Relaxed structures: Fm-3m Au(111) on R-3m PtCoO2(0001)

12 cells of Au(111) on 13 of PtCoO2(0001), with [1-21] along [52-70]; the film is strained by +0.8% and +0.8% in the plane and −1.1% along its normal. The learned potential PET-MAD placed the film on the substrate, for up to three pairs of terminations. DFT then relaxed up to 6 Å on each side of the interface, with the rest of the substrate held and the rest of the film rigid, and the same atoms of each slab alone.

The interface (Au60Co26O52Pt26), relaxed in r2SCAN+rVV10:
164
Lattice="-2.8154 9.7527 0 -7.0384 -7.3145 0 0 0 35.84" pbc="T T F"
O -7.036 -4.064 7.062
O -4.221 -4.064 7.062
O -8.444 -1.626 7.062
O -5.628 -1.626 7.062
O -2.813 -1.626 7.062
O -7.036 0.813 7.062
O -4.221 0.813 7.062
O -1.405 0.813 7.062
O -8.444 3.251 7.062
O -5.628 3.251 7.062
O -2.813 3.251 7.062
O -4.221 5.689 7.062
O -2.813 8.127 7.062
Co -7.037 -5.69 7.932
Co -5.629 -3.252 7.932
Co -7.037 -0.814 7.932
Co -4.221 -0.814 7.932
Co -1.406 -0.814 7.932
Co -8.444 1.625 7.932
Co -5.629 1.625 7.932
Co -2.814 1.625 7.932
Co -7.037 4.063 7.932
Co -4.221 4.063 7.932
Co -1.406 4.063 7.932
Co -5.629 6.501 7.932
Co -2.814 6.501 7.932
O -5.629 -4.878 8.929
O -7.037 -2.44 8.929
O -4.221 -2.44 8.929
O -8.444 -0.002 8.929
O -5.629 -0.002 8.929
O -2.814 -0.002 8.929
O -9.852 2.436 8.929
O -7.037 2.436 8.929
O -4.221 2.436 8.929
O -1.406 2.436 8.929
O -5.629 4.874 8.929
O -2.814 4.874 8.929
O -4.221 7.312 8.929
Pt -5.631 -4.878 10.9
Pt -7.039 -2.44 10.9
Pt -4.223 -2.44 10.9
Pt -8.447 -0.001 10.9
Pt -5.631 -0.001 10.9
Pt -2.816 -0.001 10.9
Pt 0 -0.001 10.9
Pt -7.039 2.437 10.9
Pt -4.223 2.437 10.9
Pt -1.408 2.437 10.9
Pt -5.631 4.875 10.9
Pt -2.816 4.875 10.9
Pt -4.223 7.313 10.9
O -5.64 -4.876 12.904
O -7.036 -2.437 12.906
O -4.225 -2.431 12.898
O -8.441 -0.006 12.903
O -5.63 0.008 12.904
O -2.813 0.009 12.903
O -0.001 -0.001 12.904
O -7.047 2.435 12.903
O -4.226 2.44 12.905
O -1.408 2.44 12.91
O -5.638 4.874 12.897
O -2.811 4.869 12.903
O -4.219 7.312 12.896
Co -7.041 -4.061 13.883
Co -4.229 -4.059 13.863
Co -8.443 -1.629 13.876
Co -5.629 -1.617 13.872
Co -2.811 -1.621 13.862
Co -7.04 0.813 13.878
Co -4.223 0.819 13.877
Co -1.404 0.815 13.88
Co -5.64 3.249 13.87
Co -2.817 3.248 13.881
Co -8.452 3.251 13.876
Co -4.225 5.684 13.861
Co -2.812 8.123 13.867
O -7.037 -5.684 14.849
O -5.63 -3.234 14.826
O -7.035 -0.813 14.843
O -4.21 -0.803 14.823
O -1.393 -0.819 14.819
O -8.449 1.619 14.839
O -5.637 1.63 14.843
O -2.811 1.624 14.847
O -7.054 4.072 14.822
O -4.239 4.057 14.822
O -1.412 4.061 14.849
O -5.631 6.504 14.8
O -2.817 6.487 14.818
Pt -7.016 -5.68 16.949
Pt -5.622 -3.229 16.901
Pt -7.039 -0.82 16.934
Pt -4.198 -0.815 16.895
Pt -1.406 -0.825 16.895
Pt -8.472 1.619 16.933
Pt -5.655 1.634 16.938
Pt -2.812 1.611 16.933
Pt -7.046 4.089 16.897
Pt -4.243 4.057 16.89
Pt -1.428 4.063 16.938
Pt -5.628 6.497 16.858
Pt -2.836 6.494 16.889
Au -7.037 0.758 19.245
Au -1.414 2.398 19.236
Au -5.577 -4.247 19.317
Au -7.689 -2.091 19.294
Au -4.961 -1.351 19.341
Au -2.236 -0.456 19.342
Au -4.23 1.609 19.294
Au -9.202 2.742 19.301
Au -6.255 3.594 19.343
Au -3.446 4.51 19.336
Au -5.628 6.438 19.43
Au -2.859 7.314 19.362
Au -7.298 -3.722 21.627
Au -6.602 -0.856 21.642
Au -0.967 0.778 21.633
Au -5.883 1.972 21.645
Au -3.055 2.791 21.637
Au -4.506 -2.905 21.696
Au -3.791 -0.037 21.666
Au -8.696 1.177 21.652
Au -8.003 3.995 21.664
Au -5.167 4.812 21.704
Au -2.35 5.639 21.673
Au -4.484 7.696 21.707
Au -6.83 -5.327 23.984
Au -6.126 -2.482 23.984
Au -3.311 -1.669 23.984
Au -8.238 -0.45 23.984
Au -5.422 0.362 23.984
Au -2.607 1.175 23.984
Au -7.534 2.394 23.984
Au -4.718 3.207 23.984
Au -1.903 4.02 23.984
Au -6.83 5.239 23.984
Au -4.015 6.052 23.984
Au -3.311 8.896 23.984
Au -5.652 -4.108 26.326
Au -7.763 -2.076 26.326
Au -4.948 -1.264 26.326
Au -2.133 -0.451 26.326
Au -7.06 0.768 26.326
Au -4.244 1.581 26.326
Au -1.429 2.393 26.326
Au -9.171 2.8 26.326
Au -6.356 3.613 26.326
Au -3.54 4.425 26.326
Au -5.652 6.457 26.326
Au -2.836 7.27 26.326
Au -7.294 -3.703 28.722
Au -4.479 -2.891 28.722
Au -6.59 -0.859 28.722
Au -3.775 -0.046 28.722
Au -0.96 0.767 28.722
Au -8.702 1.173 28.722
Au -5.887 1.986 28.722
Au -3.071 2.798 28.722
Au -7.998 4.017 28.722
Au -5.183 4.83 28.722
Au -2.367 5.643 28.722
Au -4.479 7.675 28.722

The strained slab of Fm-3m Au(111) alone (Au60), relaxed in r2SCAN+rVV10:
60
Lattice="-2.8154 9.7527 0 -7.0384 -7.3145 0 0 0 23.04" pbc="T T F"
Au -5.669 -4.106 6.838
Au -7.78 -2.073 6.838
Au -4.965 -1.261 6.838
Au -2.149 -0.448 6.836
Au -7.076 0.771 6.838
Au -4.26 1.583 6.838
Au -1.445 2.397 6.838
Au -9.188 2.803 6.837
Au -6.372 3.615 6.839
Au -3.557 4.429 6.839
Au -5.669 6.461 6.838
Au -2.853 7.274 6.838
Au -7.299 -3.699 9.207
Au -4.483 -2.887 9.207
Au -6.593 -0.855 9.207
Au -3.778 -0.043 9.207
Au -0.964 0.77 9.207
Au -8.705 1.177 9.207
Au -5.89 1.99 9.207
Au -3.075 2.803 9.207
Au -8.003 4.021 9.207
Au -5.186 4.835 9.207
Au -2.371 5.648 9.207
Au -4.482 7.679 9.207
Au -6.813 -5.326 11.526
Au -6.109 -2.481 11.526
Au -3.293 -1.668 11.526
Au -8.22 -0.449 11.526
Au -5.405 0.363 11.526
Au -2.59 1.176 11.526
Au -7.516 2.395 11.526
Au -4.701 3.208 11.526
Au -1.886 4.021 11.526
Au -6.813 5.24 11.526
Au -3.997 6.053 11.526
Au -3.293 8.897 11.526
Au -5.634 -4.107 13.868
Au -7.746 -2.075 13.868
Au -4.931 -1.263 13.868
Au -2.115 -0.45 13.868
Au -7.042 0.769 13.868
Au -4.227 1.582 13.868
Au -1.411 2.394 13.868
Au -9.154 2.801 13.868
Au -6.338 3.614 13.868
Au -3.523 4.426 13.868
Au -5.634 6.458 13.868
Au -2.819 7.271 13.868
Au -7.277 -3.703 16.264
Au -4.461 -2.89 16.264
Au -6.573 -0.858 16.264
Au -3.758 -0.045 16.264
Au -0.942 0.767 16.264
Au -8.684 1.174 16.264
Au -5.869 1.987 16.264
Au -3.054 2.799 16.264
Au -7.981 4.018 16.264
Au -5.165 4.831 16.264
Au -2.35 5.644 16.264
Au -4.461 7.676 16.264
